Relaxed crystal structures

Na2Mn3S4 (C222), relaxed in r2SCAN:
{"group": "C222", "cell": {"a": 11.185, "b": 13.107, "c": 5.851}, "sites": [["Na", "4g", 0, 0.2643, 0], ["Na", "4k", 0.25, 0.25, 0.5218], ["Mn", "2a", 0, 0, 0], ["Mn", "2c", 0.5, 0, 0.5], ["Mn", "4e", 0.2624, 0, 0], ["Mn", "4f", 0.232, 0, 0.5], ["S", "8l", 0.1318, 0.1049, 0.7774], ["S", "8l", 0.1337, 0.3975, 0.2748]]}

K2Mn3S4 (C2/m), relaxed in r2SCAN:
{"group": "C2/m", "cell": {"a": 10.843, "b": 11.425, "c": 7.305, "beta": 112.12}, "sites": [["K", "2c", 0, 0, 0.5], ["K", "2d", 0, 0.5, 0.5], ["K", "4f", 0.25, 0.25, 0.5], ["Mn", "4g", 0, 0.3678, 0], ["Mn", "8j", 0.2336, 0.1252, 0.0297], ["S", "4i", 0.1854, 0, 0.2422], ["S", "4i", 0.6815, 0, 0.1778], ["S", "8j", 0.9214, 0.2554, 0.2072]]}

La2Mn3P4 (Ibam), relaxed in r2SCAN:
{"group": "Ibam", "cell": {"a": 5.52, "b": 11.031, "c": 11.832}, "sites": [["La", "8j", 0.2442, 0.3742, 0], ["Mn", "4a", 0, 0, 0.25], ["Mn", "8g", 0, 0.2535, 0.25], ["P", "16k", 0.2446, 0.1265, 0.1333]]}

La2Mn3N4 (P-1), relaxed in r2SCAN:
{"group": "P-1", "cell": {"a": 5.63, "b": 7.195, "c": 7.5, "alpha": 118.43, "beta": 90.89, "gamma": 91.27}, "sites": [["La", "2i", 0.0269, 0.2477, 0.2359], ["La", "2i", 0.0613, 0.757, 0.266], ["Mn", "2i", 0.4137, 0.4289, 0.628], ["Mn", "2i", 0.4356, 0.9334, 0.6563], ["Mn", "2i", 0.4396, 0.3133, 0.954], ["N", "2i", 0.2097, 0.0798, 0.8798], ["N", "2i", 0.2499, 0.1285, 0.4531], ["N", "2i", 0.264, 0.5388, 0.9051], ["N", "2i", 0.2806, 0.6223, 0.4997]]}

Y2Mn3N4 (P-1), relaxed in r2SCAN:
{"group": "P-1", "cell": {"a": 5.462, "b": 6.847, "c": 7.055, "alpha": 117.37, "beta": 92.4, "gamma": 89.49}, "sites": [["Y", "2i", 0.022, 0.2407, 0.2365], ["Y", "2i", 0.0576, 0.7548, 0.2596], ["Mn", "2i", 0.4086, 0.4256, 0.6273], ["Mn", "2i", 0.4249, 0.9425, 0.6507], ["Mn", "2i", 0.4413, 0.3129, 0.9651], ["N", "2i", 0.2019, 0.0799, 0.8962], ["N", "2i", 0.2453, 0.1128, 0.4555], ["N", "2i", 0.2403, 0.5492, 0.9082], ["N", "2i", 0.2642, 0.6138, 0.4812]]}

Cs2Mn3Se4 (Ibam), relaxed in r2SCAN:
{"group": "Ibam", "cell": {"a": 6.089, "b": 11.973, "c": 14.726}, "sites": [["Cs", "8j", 0.2343, 0.379, 0], ["Mn", "4a", 0, 0, 0.25], ["Mn", "8g", 0, 0.2606, 0.25], ["Se", "16k", 0.2284, 0.1319, 0.1524]]}
